Relaxed structures: amorphous SiO2/HfO2 with an oxide layer of 75% La and 25% Sr

Each slab has the added oxide between SiO2 below and HfO2 above. Learned potentials melted, quenched and relaxed it. DFT then relaxed only its middle, for up to 12 steps.

A slab (Hf24La6O107Si24Sr2), relaxed in r2SCAN:
163
Lattice="10.5 0 0 0 10.5 0 0 0 29" pbc="T T F"
O 4.016 4.548 5.308
O 1.372 5.433 5.427
O 9.2 5.596 5.379
O 5.059 8.904 5.388
O 6.581 5.103 5.513
O 3.246 7.139 5.487
O 7.426 7.683 5.553
O 7.062 10.428 5.625
O 5.934 2.507 5.671
O 8.515 2.015 5.774
O 2.529 9.743 5.766
O 0.161 3.307 5.947
Si 2.9 5.617 5.895
Si 5.436 4.038 5.979
Si 7.759 6.128 5.962
O 0.315 0.647 6.077
Si 0.003 4.905 6.1
Si 3.629 8.592 6.059
Si 6.535 8.962 6.054
Si 7.073 1.446 6.205
Si 9.963 1.967 6.477
Si 1.467 10.311 6.85
O 2.956 5.472 7.52
O 5.168 4.098 7.594
O 7.894 6.068 7.573
O 0.84 8.974 7.569
O 10.377 5.223 7.699
O 3.792 8.636 7.695
O 6.391 8.9 7.693
O 7.075 1.338 7.823
O 2.117 0.875 7.924
O 9.82 1.981 8.097
O 5.305 6.587 8.053
Si 4.356 5.309 8.318
O 4.625 1.343 8.403
Si 5.158 8.145 8.436
Si 9.157 5.873 8.552
O 9.562 7.439 8.977
Si 10.463 8.802 8.972
Si 3.19 1.066 9.131
Si 6.08 1.429 9.103
O 9.669 10.211 9.362
Si 9.709 1.352 9.546
O 8.93 4.926 9.791
O 4.501 5.008 9.912
O 5.894 2.762 9.97
O 5.276 8.168 10.022
O 6.387 0.236 10.132
O 1.054 8.543 10.135
O 3.098 10.261 10.127
O 2.947 2.302 10.181
O 8.495 2.236 10.259
O 0.512 1.791 10.364
O 1.48 4.476 10.733
Si 8.433 3.782 10.825
Si 5.463 4.038 10.839
Si 1.588 2.909 10.89
Si 2.213 9.226 11.004
O 7.016 4.491 11.258
O 3.149 7.933 11.449
Si 4.787 8.051 11.567
Si 6.601 10.275 11.69
O 7.752 9.181 11.836
O 9.473 3.913 12.048
O 4.727 3.836 12.239
O 5.142 9.537 12.157
O 5.402 6.83 12.401
O 1.646 9.828 12.382
O 1.406 2.65 12.543
La 1.655 5.992 12.571
O 6.73 0.988 12.721
La 8.096 7.115 12.72
O 10.444 7.774 12.897
Sr 4.292 1.457 13.241
Si 10.429 3.152 13.166
Si 0.904 8.919 13.609
O 9.557 2.082 13.922
Hf 5.129 5.193 13.926
O 0.332 4.416 14.126
O 3.104 5.413 14.103
O 7.181 5.526 14.254
O 2.037 8.047 14.351
O 0.16 10.011 14.529
La 8.15 0.246 14.603
O 7.656 8.326 14.601
O 4.815 3.397 14.878
O 5.421 0.582 15.231
O 2.706 1.051 15.519
Sr 2.257 3.519 15.539
O 5.06 6.38 15.552
La 8.863 4.125 15.707
O 7.599 2.199 15.927
Hf 6.802 7.272 16.038
Hf 5.74 2.417 16.321
Hf 0.86 0.37 16.373
La 2.936 7.067 16.407
O 0.21 2.311 16.559
Hf 4.103 10.415 16.553
O 4.862 8.609 16.907
O 7.892 5.915 16.956
O 9.658 9.943 16.961
O 2.261 9.441 17.078
O 2.069 5.05 17.316
O 7.217 8.574 17.52
O 5.64 3.76 17.743
O 5.047 1.09 17.809
O 9.171 3.979 17.932
O 1.266 0.877 18.398
Hf 10.315 2.422 18.56
O 4.353 6.624 18.555
Hf 8.896 9.251 18.664
O 8.771 1.244 18.846
O 9.42 7.325 18.769
O 1.82 7.41 18.788
Hf 5.601 8.284 18.896
Hf 8.546 5.631 19
Hf 1.924 9.402 19.14
Hf 5.388 5.062 19.244
Hf 1.996 5.467 19.241
O 6.762 6.637 19.347
La 6.657 1.558 19.603
O 0.424 4.179 19.714
O 3.885 9.314 19.692
O 7.166 4.08 19.847
O 3.6 4.314 19.816
O 0.081 9.431 19.841
O 7.074 9.572 19.778
O 5.44 0.291 21.448
O 1.938 5.54 21.439
O 5.44 5.542 21.438
O 8.938 5.54 21.438
O 1.937 0.293 21.451
O 8.936 0.292 21.453
O 1.938 3.012 21.638
O 5.436 3.013 21.639
O 8.937 3.013 21.639
O 1.938 8.266 21.643
O 5.437 8.265 21.642
O 8.938 8.265 21.643
Hf 0.188 4.127 21.92
Hf 3.687 4.126 21.922
Hf 7.186 4.127 21.921
Hf 0.188 9.38 21.935
Hf 3.688 9.378 21.933
Hf 7.188 9.379 21.934
Hf 1.937 1.543 23.033
Hf 5.437 1.541 23.032
Hf 8.936 1.545 23.034
Hf 1.937 6.788 23.025
Hf 5.437 6.788 23.025
Hf 8.937 6.787 23.025
O 0.188 0.246 23.41
O 3.691 0.244 23.407
O 7.185 0.246 23.409
O 0.188 2.688 23.45
O 0.187 5.492 23.395
O 3.688 5.492 23.395
O 7.19 5.493 23.395
O 3.686 2.686 23.453
O 7.185 2.688 23.451
O 0.188 7.932 23.454
O 3.686 7.932 23.455
O 7.185 7.933 23.453

A slab (Hf24La6O107Si24Sr2), relaxed in r2SCAN:
163
Lattice="10.5 0 0 0 10.5 0 0 0 30" pbc="T T F"
O 6.726 3.791 5.43
O 4.233 2.712 5.5
O 1.91 1.123 5.89
O 9.252 4.657 5.926
Si 5.255 3.833 6.115
O 4.84 5.424 6.094
O 0.233 6.815 6.243
O 0.331 9.541 6.265
Si 3.357 1.663 6.416
Si 7.985 3.82 6.458
O 4.16 0.255 6.644
O 8.543 8.26 6.719
O 8.288 2.269 6.777
Si 10.364 5.351 6.882
Si 10.164 8.204 6.878
Si 1.011 0.326 6.991
O 1.026 4.237 7.025
O 6.202 9.382 7.118
O 4.175 7.852 7.25
Si 4.406 6.244 7.46
Si 4.647 9.438 7.497
O 10.489 1.35 7.697
O 2.946 2.609 7.697
O 5.408 3.419 7.712
O 7.623 4.59 7.848
Si 7.622 9.087 7.772
O 3.037 5.492 7.85
Si 8.918 1.454 8.015
Si 2.288 4.052 8.026
O 8.337 10.475 8.108
O 1.908 10.267 8.215
O 9.9 5.67 8.414
O 10.433 8.205 8.492
Si 6.268 4.406 8.701
O 5.475 5.844 8.668
O 4.267 9.809 9.038
O 7.386 8.302 9.157
O 8.599 2.178 9.412
Si 10.288 6.881 9.42
O 1.695 3.886 9.54
Si 2.787 10.202 9.559
O 6.842 3.891 10.146
O 0.953 6.237 10.331
O 2.706 0.983 10.543
Si 8.359 3.275 10.543
O 2.499 8.914 10.537
O 9.67 4.23 10.637
O 9.226 7.335 10.593
Si 7.593 7.626 10.616
Si 0.784 4.627 10.657
O 6.755 6.42 11.132
O 7.455 8.851 11.722
O 4.875 9.771 11.68
O 0.342 0.857 11.768
Si 3.384 9.094 11.909
Si 1.889 1.006 12.011
O 8.083 2.725 12.037
O 1.264 4.368 12.158
Sr 10.01 9.29 12.36
Si 6.238 9.583 12.538
O 3.967 4.28 12.603
O 3.663 7.669 12.587
O 2.454 10.107 12.789
O 7 0.44 12.925
La 6.173 4.894 12.865
O 2.388 2.196 12.977
Si 2.539 3.836 13.112
Si 7.603 1.877 13.368
O 5.722 8.758 13.866
O 6.437 2.714 14.046
Si 4.411 7.662 14.053
O 8.957 1.717 14.298
O 8.016 5.138 14.411
O 5.089 6.268 14.418
O 2.068 4.32 14.592
O 9.595 9.65 14.566
La 9.986 4.08 14.743
O 3.347 8.101 15.138
Si 9.077 0.393 15.432
O 7.533 0.408 15.947
La 5.574 2.026 16.208
La 3.077 5.861 16.301
Sr 1.597 9.353 16.335
La 6.391 8.9 16.451
O 10.114 0.591 16.656
O 9.381 3.999 16.737
La 7.225 5.499 16.696
O 0.873 7.133 16.713
O 4.705 0.111 16.885
O 4.878 4.076 16.88
O 8.345 7.595 17.049
O 5.078 7.093 17.068
Hf 10.036 7.157 18.224
O 5.961 2.069 18.576
O 8.651 2.133 18.647
O 0.696 5.397 18.62
O 8.669 5.527 18.607
O 3.403 5.604 18.64
O 3.259 8.986 18.597
O 0.346 9.132 18.587
O 3.472 2.063 18.672
O 0.727 2.162 18.661
Hf 9.973 0.576 18.783
O 5.914 9.058 18.761
Hf 9.818 3.818 18.899
O 6.01 5.511 18.903
Hf 4.487 0.265 18.976
Hf 4.609 3.822 19.012
Hf 4.602 7.306 19.062
O 8.355 0.117 19.971
O 8.405 7.53 20.017
Hf 2.024 2.096 20.215
Hf 7.231 2.078 20.16
Hf 1.923 5.578 20.212
Hf 1.835 8.992 20.165
Hf 7.43 5.693 20.265
Hf 7.203 9.048 20.314
O 3.03 0.252 20.401
O 8.356 3.848 20.422
O 3.103 3.853 20.424
O 0.581 7.281 20.541
O 3.095 7.317 20.477
O 0.535 0.361 20.591
O 5.82 0.365 20.643
O 5.808 3.641 20.668
O 0.564 3.805 20.668
O 5.877 7.317 20.711
O 1.719 2.061 22.322
O 6.968 2.064 22.321
O 1.716 5.551 22.323
O 6.968 5.554 22.323
O 1.714 9.052 22.319
O 6.964 9.057 22.318
O 4.441 2.054 22.522
O 9.69 2.055 22.516
O 4.439 5.552 22.523
O 9.689 5.554 22.519
O 4.436 9.05 22.516
O 9.688 9.055 22.51
Hf 0.302 0.305 22.802
Hf 5.55 0.302 22.803
Hf 0.305 3.805 22.806
Hf 5.555 3.804 22.809
Hf 0.301 7.304 22.802
Hf 5.55 7.302 22.805
Hf 2.966 2.051 23.909
Hf 8.217 2.053 23.906
Hf 2.965 5.549 23.911
Hf 8.216 5.554 23.908
Hf 2.964 9.048 23.906
Hf 8.216 9.054 23.902
O 1.668 0.305 24.276
O 4.109 0.296 24.329
O 6.919 0.307 24.275
O 9.361 0.302 24.327
O 1.672 3.804 24.284
O 4.114 3.8 24.335
O 6.922 3.807 24.285
O 9.364 3.802 24.329
O 1.668 7.301 24.278
O 4.109 7.301 24.333
O 6.92 7.308 24.276
O 9.361 7.307 24.327

A slab (Hf24La6O107Si24Sr2), relaxed in r2SCAN:
163
Lattice="10.5 0 0 0 10.5 0 0 0 30" pbc="T T F"
O 2.177 1.953 5.185
O 4.917 3.121 5.447
O 10.025 1.533 5.604
O 7.594 2.522 5.7
O 1.139 9.95 5.705
O 7.888 10.375 5.832
Si 1.027 1.058 5.964
Si 3.613 2.255 5.958
O 4.228 0.771 6.132
Si 8.544 1.323 6.248
O 7.317 7.693 6.23
Si 6.32 3.353 6.284
O 6.665 4.953 6.292
O 0.892 7.412 6.444
O 9.104 5.886 6.565
O 3.289 8.769 6.583
O 0.946 4.78 6.786
Si 1.653 8.799 6.753
Si 7.343 9.203 6.833
Si 7.544 6.204 6.872
Si 0.102 6.146 7.094
Si 4.272 9.977 7.102
O 5.803 9.532 7.224
O 3.107 3.1 7.258
O 1.308 1.248 7.569
O 6.145 2.661 7.763
Si 2.081 4.221 7.794
O 8.712 1.345 7.893
O 3.034 5.487 8.149
O 8.376 9.32 8.113
O 1.35 9.315 8.294
O 3.615 0.023 8.487
O 7.179 6.339 8.451
Si 2.012 0.276 8.681
O 10.498 6.438 8.674
Si 8.544 0.18 9.017
O 1.466 3.814 9.227
Si 5.837 2.924 9.328
O 5.236 4.426 9.292
Si 4.063 5.494 9.404
O 4.801 6.92 9.518
O 7.132 0.429 9.743
Si 6.412 6.956 9.782
O 1.628 0.939 10.062
O 4.779 1.961 10.072
O 7.228 2.99 10.12
O 9.081 4.71 10.054
O 9.66 10.193 10.104
O 9.882 2.305 10.207
Si 9.984 6.032 10.164
O 6.75 8.468 10.264
Si 8.684 3.286 10.684
Si 1.77 4.419 10.704
O 3.273 5.037 10.787
Si 0.724 1.841 11.035
Si 6.823 9.918 10.975
O 0.798 5.658 11.069
O 9.106 7.043 11.064
O 6.708 6.102 11.159
Si 4.585 1.331 11.6
O 1.462 3.164 11.665
O 5.511 10.406 11.738
Si 9.675 10.15 11.751
O 8.046 10.272 12.031
O 3.168 0.877 12.07
O 0.112 0.942 12.238
Si 7.906 6.697 12.166
O 8.625 3.107 12.287
O 5.372 2.355 12.573
O 10.361 9.005 12.588
O 7.565 7.91 13.103
O 8.165 5.441 13.182
La 5.306 4.634 13.283
Sr 2.135 9.979 13.611
Si 8.59 3.923 13.721
O 4.635 6.53 13.932
La 6.646 0.923 14.119
O 10.038 3.885 14.448
O 1.559 7.677 14.462
O 7.395 3.284 14.603
O 3.442 4.058 14.585
La 1.53 5.435 14.649
La 9.292 8.651 14.639
O 8.725 0.39 14.703
O 2.149 1.505 15.083
La 10.468 1.621 15.622
O 5.981 9.674 15.636
O 5.042 1.802 15.833
La 5.193 7.391 15.847
O 0.488 9.762 15.871
Hf 3.215 2.804 16.119
O 7.095 5.926 16.238
O 10.218 6.897 16.174
O 2.806 6.388 16.44
Hf 1.659 8.245 16.419
O 3.423 9.205 16.351
O 1.373 3.674 16.686
Hf 4.807 0.142 16.947
Hf 8.719 6.182 17.235
Sr 6.515 3.409 17.378
O 4.155 4.214 17.583
O 3.263 1.354 17.786
O 6.37 0.838 18.038
O 10.234 1.714 17.977
O 9.133 4.436 18.038
Hf 3.181 5.807 18.293
Hf 0.452 3.672 18.431
O 4.783 7.075 18.446
O 8.211 7.622 18.416
O 1.648 7.687 18.392
O 1.559 5.067 19.191
O 4.018 9.701 19.538
Hf 3.135 0.971 19.729
Hf 10.168 0.931 19.794
Hf 6.848 0.755 19.93
O 1.341 2.385 19.913
O 8.767 10.033 19.87
O 8.363 2.176 19.993
O 1.262 10.102 20.024
O 4.945 1.959 20.085
Hf 4.944 7.977 20.219
Hf 1.366 8.078 20.261
Hf 8.203 8.101 20.305
O 6.481 9.322 20.478
O 6.629 6.739 20.619
O 3.117 6.913 20.573
O 10.106 7.159 20.58
O 10.128 4.143 21.439
O 3.169 4.102 21.502
O 6.633 4.077 21.495
O 3.028 1.555 21.75
O 6.689 1.575 21.817
O 10.165 1.586 21.767
Hf 1.401 3.139 21.949
Hf 4.902 3.065 21.917
Hf 8.377 3.106 21.937
O 4.869 7.545 22.348
O 1.367 7.546 22.354
O 8.382 7.542 22.353
Hf 3.139 6.011 22.551
Hf 6.644 6.009 22.55
Hf 10.139 6.008 22.552
O 1.388 5.022 23.049
O 4.889 5.025 23.048
O 1.372 10.116 23.03
O 4.878 10.117 23.019
O 8.372 10.112 23.033
O 8.388 5.019 23.058
Hf 3.119 0.717 23.567
Hf 6.62 0.716 23.579
Hf 10.118 0.715 23.578
O 1.378 2.053 23.733
O 4.877 2.052 23.735
O 8.379 2.049 23.751
Hf 1.375 8.448 24.159
Hf 8.378 8.445 24.161
Hf 4.876 8.453 24.154
O 3.128 7.198 24.291
O 6.629 7.2 24.288
O 10.129 7.194 24.297
O 3.131 9.639 24.871
O 6.618 9.637 24.879
O 10.124 9.634 24.879

A slab (Hf24La6O107Si24Sr2), relaxed in r2SCAN:
163
Lattice="10.5 0 0 0 10.5 0 0 0 29" pbc="T T F"
O 7.251 0.693 5.093
O 0.292 7.362 5.124
O 4.544 0.043 5.177
O 1.915 9.595 5.249
O 9.718 9.804 5.209
O 3.735 7.748 5.318
O 0.119 4.393 5.542
O 5.562 2.706 5.567
Si 5.759 1.071 5.73
Si 0.486 8.895 5.693
Si 3.477 9.357 5.699
Si 8.717 0.44 5.825
O 9.642 1.796 5.823
O 4.323 5.068 5.823
Si 0.344 5.976 6.02
Si 3.5 6.407 6.28
Si 5.507 4.121 6.439
Si 10.071 3.192 6.536
O 1.92 6.02 6.498
O 6.832 5.11 6.57
O 9.479 6.137 6.95
O 5.866 0.78 7.326
O 8.721 3.647 7.301
O 0.529 8.757 7.328
O 3.595 9.379 7.327
O 8.28 10.356 7.296
Si 8.234 5.179 7.437
O 4.152 6.838 7.707
O 6.113 8.684 7.713
O 0.654 3.058 7.752
O 5.189 3.599 7.947
Si 6.819 10.139 7.98
Si 4.563 8.34 8.131
O 0.574 0.648 8.324
Si 0.458 9.596 8.7
O 7.963 5.709 8.953
Si 0.524 2.095 9.053
Si 4.987 3.373 9.525
O 9.595 9.213 9.484
O 7.009 10.448 9.53
O 1.691 9.037 9.601
O 4.425 8.494 9.755
O 4.329 1.874 9.883
O 9.643 2.225 9.889
O 1.767 2.357 10.055
O 6.535 3.342 10.078
O 6.792 7.746 10.22
O 4.123 4.482 10.269
Si 7.776 6.488 10.349
Si 3.026 1.686 10.822
O 9.211 7.055 10.984
Si 5.447 8.263 11.027
Si 9.523 8.679 11.007
Si 7.208 10.388 11.107
Si 1.896 9.219 11.208
O 2.565 0.215 11.357
Si 9.172 2.123 11.466
Si 7.011 3.915 11.499
O 7.146 5.532 11.482
O 7.726 1.311 11.619
O 8.291 9.368 11.746
O 5.798 9.782 11.695
O 0.351 9.121 11.771
O 8.572 3.597 11.873
La 3.235 5.851 11.921
O 2.628 8.152 12.096
O 5.061 7.267 12.174
O 3.348 2.387 12.277
O 10.339 1.6 12.355
O 5.948 3.432 12.608
Si 4.492 3.013 13.269
O 1.421 5.511 13.386
O 3.949 4.447 13.782
La 9.461 5.84 13.811
La 1.383 1.197 14.014
Sr 5.538 10.191 14.391
O 4.93 2.108 14.511
O 0.262 9.61 14.545
O 9.705 3.822 14.677
Sr 2.175 8.269 14.845
O 7.435 5.806 14.948
O 3.184 10.439 14.871
O 7.644 9.331 15.178
Hf 1.986 4.972 15.261
O 2.172 2.998 15.405
La 5.824 4.346 15.513
O 0.405 6.433 15.601
O 10.082 1.464 15.687
O 3.514 6.205 15.692
Si 9.194 2.845 15.817
Hf 9.354 9.972 15.792
O 7.602 2.488 15.944
La 3.556 1.351 16.821
La 7.245 7.372 16.781
O 9.443 8.487 17.13
O 5.046 8.233 17.22
O 5.659 0.237 17.31
O 9.608 3.284 17.333
O 1.525 0.129 17.45
O 2.032 7.979 17.433
O 1.809 5.333 17.461
O 5.544 5.617 17.484
O 5.338 2.939 17.634
O 8.962 5.867 17.64
O 8.873 0.502 17.688
Hf 3.727 6.786 17.73
Hf 0.236 6.852 17.684
Hf 7.015 1.586 17.859
Hf 0.312 1.666 18.102
O 2.146 2.592 18.202
O 7.241 8.475 18.916
Hf 1.982 9.38 19.043
Hf 5.353 9.437 18.973
O 7.393 3.142 19.078
Hf 5.686 4.397 19.088
Hf 8.978 4.445 19.074
Hf 8.973 9.455 19.116
Hf 1.792 4.25 19.167
O 0.181 8.299 19.271
O 3.683 0.218 19.376
O 3.713 5.273 19.403
O 3.704 8.137 19.35
O 0.081 3.109 19.546
O 0.25 5.653 19.512
O 0.176 0.344 19.61
O 7.069 0.427 19.561
O 7.215 5.575 19.621
O 1.942 4.426 21.211
O 5.441 4.424 21.209
O 8.939 4.427 21.212
O 1.943 9.677 21.208
O 5.44 9.673 21.21
O 8.939 9.676 21.207
O 1.942 1.703 21.404
O 5.441 1.7 21.404
O 8.94 1.702 21.403
O 5.441 6.949 21.404
O 1.94 6.951 21.402
O 8.94 6.951 21.403
Hf 0.191 0.589 21.691
Hf 3.69 0.586 21.695
Hf 7.19 0.586 21.694
Hf 0.19 5.837 21.695
Hf 3.689 5.835 21.692
Hf 7.189 5.835 21.695
Hf 1.942 3.172 22.795
Hf 5.441 3.171 22.793
Hf 8.941 3.171 22.794
Hf 1.942 8.422 22.791
Hf 5.441 8.419 22.793
Hf 8.941 8.422 22.791
O 0.191 2.023 23.219
O 3.691 2.022 23.221
O 7.191 2.022 23.22
O 0.19 4.465 23.167
O 3.691 4.463 23.166
O 7.188 4.462 23.167
O 0.191 7.274 23.218
O 3.69 7.271 23.217
O 7.191 7.271 23.219
O 0.19 9.715 23.16
O 3.69 9.712 23.167
O 7.191 9.713 23.166

A slab (Hf24La6O107Si24Sr2), relaxed in r2SCAN:
163
Lattice="10.5 0 0 0 10.5 0 0 0 29" pbc="T T F"
O 6.674 5.241 5.136
O 9.338 4.465 5.276
O 5.724 2.921 5.38
O 8.583 6.984 5.365
O 5.652 0.36 5.509
O 3.814 4.537 5.59
O 0.122 8.522 5.607
O 7.84 9.416 5.603
O 0.932 2.723 5.652
O 1.144 0.239 5.85
Si 5.435 4.437 5.834
Si 8.158 5.497 5.765
O 5.369 8.294 5.755
O 3.397 1.702 5.943
O 3.029 6.829 5.972
Si 9.041 8.372 6.021
Si 5.002 1.686 6.125
Si 0.051 3.935 6.23
Si 6.322 9.556 6.169
Si 1.845 1.586 6.352
O 1.177 5.092 6.452
O 2.973 9.179 6.497
Si 1.333 9.261 6.454
Si 2.759 5.348 6.553
Si 4.019 7.942 6.587
O 5.596 4.886 7.396
O 8.157 5.403 7.393
O 9.838 3.473 7.625
O 8.956 8.503 7.643
O 5.412 1.902 7.671
O 6.14 9.698 7.787
O 1.737 1.59 7.972
O 4.577 7.365 8.024
O 0.969 8.95 8.01
O 3.217 5.222 8.136
Si 8.679 4.283 8.443
Si 4.744 5.787 8.449
O 9.903 0.354 8.705
Si 9.995 9.21 8.656
O 7.448 3.324 8.901
Si 6.21 2.234 9.073
Si 0.847 1.117 9.236
Si 5.838 9.785 9.342
O 4.225 9.717 9.561
O 6.627 0.721 9.683
O 9.297 4.99 9.776
O 5.157 5.661 9.942
O 1.793 0.074 10.005
O 9.83 8.613 10.104
O 6.569 8.636 10.178
O 5.252 2.72 10.301
O 0.529 2.195 10.409
Si 2.91 9.53 10.499
O 2.02 8.144 10.614
Si 9.208 5.761 11.209
O 7.818 6.573 11.248
Si 0.484 8.269 11.255
O 0.082 6.688 11.492
Si 6.763 7.785 11.578
La 3.738 5.411 11.713
La 8.661 0.311 11.794
Si 5.668 2.52 11.909
Si 1.067 2.559 11.97
O 3.41 9.78 11.995
O 7.247 2.265 12.105
O 1.528 4.093 12.1
O 5.395 7.252 12.239
O 0.162 9.342 12.354
O 2.273 1.598 12.461
O 7.526 8.864 12.523
O 4.854 1.301 12.603
O 9.356 4.896 12.557
O 5.281 3.911 12.661
O 10.242 2.111 12.826
Si 3.442 0.591 12.963
O 2.561 6.436 13.393
Hf 0.721 5.678 13.553
La 7.421 4.282 13.865
O 8.938 0.356 14.092
Si 9.737 1.733 14.396
O 3.365 10.414 14.415
La 4.679 7.979 14.492
O 10.37 7.133 14.577
O 7.08 6.533 14.711
La 8.427 8.548 14.764
O 8.817 2.889 14.977
O 0.725 4.571 15.165
O 0.536 1.512 15.331
O 6.246 9.508 15.278
O 3.122 2.872 15.66
O 4.711 6.061 15.945
O 6.35 3.997 16.031
Hf 1.32 3.128 16.436
La 2.163 10.15 16.374
Hf 4.302 4.174 16.516
Hf 6.698 6.168 16.72
O 4.152 8.799 16.743
Sr 0.443 6.502 16.842
O 7.839 7.79 16.929
Hf 5.653 10.363 17.007
O 7.102 1.278 17.369
O 2.544 4.794 17.366
O 3.926 0.771 17.594
O 8.146 4.924 17.609
O 1.446 1.473 17.716
Hf 6.971 3.152 17.874
O 2.053 8.116 17.979
O 5.122 3.575 18.229
O 0.305 3.882 18.172
O 9.831 8.364 18.278
O 5.848 6.843 18.41
O 5.982 9.318 18.602
Hf 4.173 8.069 18.742
Sr 9.608 1.033 18.893
Hf 7.76 8.214 18.95
Hf 2.697 1.001 19.251
Hf 2.158 4.821 19.311
Hf 9.358 4.813 19.286
O 0.574 6.092 19.416
O 8.301 3.081 19.558
Hf 0.773 8.338 19.566
O 1.045 10.286 19.574
O 3.251 6.435 19.729
O 2.764 2.944 19.786
O 8.38 6.478 19.812
O 3.487 9.699 19.776
O 8.357 9.84 19.844
O 4.606 1.154 21.413
O 9.857 1.162 21.418
O 4.6 4.657 21.409
O 9.851 4.671 21.415
O 4.607 8.152 21.416
O 9.859 8.176 21.425
O 2.076 1.161 21.61
O 7.326 1.161 21.614
O 2.07 4.66 21.601
O 7.323 4.666 21.608
O 2.077 8.163 21.613
O 7.329 8.165 21.62
Hf 3.187 2.911 21.89
Hf 8.436 2.916 21.895
Hf 3.19 6.41 21.892
Hf 8.441 6.415 21.904
Hf 3.192 9.911 21.897
Hf 8.445 9.915 21.909
Hf 0.603 1.164 23.003
Hf 5.852 1.159 23.001
Hf 0.603 4.664 22.998
Hf 5.848 4.66 22.997
Hf 0.608 8.165 23.008
Hf 5.854 8.158 23.005
O 1.746 2.915 23.42
O 4.551 2.91 23.367
O 6.993 2.912 23.42
O 9.802 2.923 23.369
O 1.752 6.41 23.419
O 4.555 6.403 23.37
O 6.998 6.408 23.429
O 9.81 6.419 23.378
O 1.752 9.916 23.425
O 4.557 9.907 23.375
O 6.998 9.912 23.431
O 9.808 9.923 23.389

A slab (Hf24La6O107Si24Sr2), relaxed in r2SCAN:
163
Lattice="10.5 0 0 0 10.5 0 0 0 29" pbc="T T F"
O 9.456 5.36 5.037
O 4.896 7.964 5.033
O 6.75 5.894 5.059
O 4.37 0.25 5.334
O 0.571 7.324 5.334
O 1.628 4.806 5.42
O 2.514 9.02 5.435
O 4.18 5.397 5.491
Si 5.356 6.507 5.652
O 6.089 2.103 5.8
O 3.513 2.834 5.778
Si 0.357 5.767 5.773
Si 4.083 9.208 5.758
O 0.042 10.028 5.787
Si 8.049 5.33 5.864
Si 1.043 8.726 5.994
Si 3.06 4.377 6.092
Si 4.574 1.642 6.152
O 7.927 3.803 6.372
O 8.487 1.21 6.569
Si 7.349 2.369 6.781
Si 9.803 0.37 6.992
O 8.207 6.273 7.184
O 5.62 6.753 7.235
O 4.476 9.098 7.338
O 0.142 5.611 7.393
O 1.114 8.47 7.586
O 0.369 1.413 7.696
O 2.906 4.525 7.715
O 4.504 1.344 7.756
O 9.441 9.755 8.12
Si 4.758 7.742 8.172
O 6.78 2.412 8.317
Si 9.351 6.058 8.298
O 3.315 7.041 8.339
Si 0.017 8.71 8.744
Si 3.385 5.482 8.934
Si 5.537 1.577 8.966
O 9.109 4.795 9.233
O 9.751 7.371 9.197
Si 0.228 1.142 9.42
O 4.907 5.035 9.385
O 5.575 8.087 9.51
O 6.108 0.22 9.63
O 9.344 2.1 9.774
O 0.486 9.921 9.793
O 4.906 2.512 10.119
Si 8.764 3.595 10.244
O 2.496 5.432 10.282
O 7.158 3.711 10.426
O 1.321 1.662 10.49
Si 5.557 3.973 10.451
Si 5.663 9.394 10.478
O 4.152 9.692 10.992
O 2.235 7.874 11.348
Si 2.022 6.255 11.602
O 9.361 3.977 11.697
O 0.412 6.123 11.672
O 6.674 9.17 11.68
O 5.182 4.473 11.921
Si 3.086 9.105 12.038
Si 1.088 1.118 12.071
O 10.087 0.558 12.203
Sr 7.753 0.804 12.397
O 2.006 10.245 12.379
Si 9.74 5.354 12.536
O 8.636 6.524 12.631
Sr 10.262 8.624 12.69
O 2.61 5.91 13.049
O 1.574 2.217 13.105
O 6.799 2.763 13.286
Si 5.707 3.934 13.392
O 3.759 8.549 13.409
La 6.74 7.544 13.536
O 10.236 4.788 13.955
O 6.481 5.205 14.114
O 8.373 9.135 14.115
O 4.45 3.657 14.347
La 1.976 3.716 14.727
Hf 2.605 7.301 14.71
O 0.808 7.983 14.894
O 8.581 1.083 14.958
La 8.563 3.362 15.015
O 6.239 10.331 14.997
Si 7.848 10.191 15.254
O 2.943 5.664 15.742
La 4.216 0.127 15.883
O 6.403 7.414 15.869
La 5.201 5.237 16.144
O 3.453 8.353 16.163
O 3.218 2.267 16.356
O 0.009 3.285 16.42
O 6.953 3.686 16.686
O 8.135 9.557 16.75
La 10.419 8.387 17.146
Hf 6.755 8.228 17.634
O 4.996 9.426 17.874
O 1.864 9.512 17.867
O 8.426 7.097 18.017
O 5.149 1.47 18.079
O 5.125 6.836 18.119
O 1.594 6.899 18.061
O 1.492 1.501 18.215
Hf 3.304 8.114 18.243
O 8.563 1.946 18.291
Hf 3.282 2.596 18.285
Hf 10.496 2.872 18.304
Hf 6.681 2.86 18.435
O 4.756 4.061 18.524
O 1.898 3.972 18.811
O 9.991 4.64 19.146
O 10.14 9.731 19.226
O 7.019 9.657 19.372
O 7.058 4.51 19.522
Hf 1.521 0.088 19.602
Hf 5.14 0.095 19.632
Hf 1.363 5.721 19.611
Hf 8.596 0.413 19.686
Hf 5.239 5.652 19.719
Hf 8.558 5.965 19.66
O 3.379 9.423 19.872
O 3.317 6.558 20.044
O 3.377 1.514 20.071
O 6.738 1.595 20.178
O 10.345 1.618 20.192
O 6.764 6.937 20.198
O 10.296 6.923 20.213
O 1.559 0.403 21.795
O 5.069 0.403 21.797
O 8.56 0.401 21.8
O 1.559 5.653 21.796
O 5.066 5.654 21.798
O 8.56 5.65 21.799
O 1.559 2.926 21.988
O 5.061 2.928 21.99
O 8.558 2.926 21.996
O 1.561 8.178 21.988
O 5.063 8.178 21.991
O 8.562 8.177 21.993
Hf 3.311 1.814 22.279
Hf 6.81 1.811 22.285
Hf 10.309 1.811 22.282
Hf 3.312 7.064 22.279
Hf 6.812 7.061 22.283
Hf 10.31 7.062 22.281
Hf 1.56 4.398 23.377
Hf 5.061 4.397 23.38
Hf 8.56 4.397 23.383
Hf 1.563 9.648 23.378
Hf 5.064 9.648 23.38
Hf 8.563 9.647 23.382
O 3.312 0.44 23.748
O 3.31 5.69 23.749
O 6.811 0.438 23.758
O 10.311 0.44 23.755
O 3.309 3.25 23.803
O 6.808 3.247 23.81
O 10.311 3.249 23.807
O 6.81 5.688 23.756
O 10.309 5.69 23.754
O 3.312 8.5 23.805
O 6.812 8.496 23.809
O 10.314 8.499 23.805
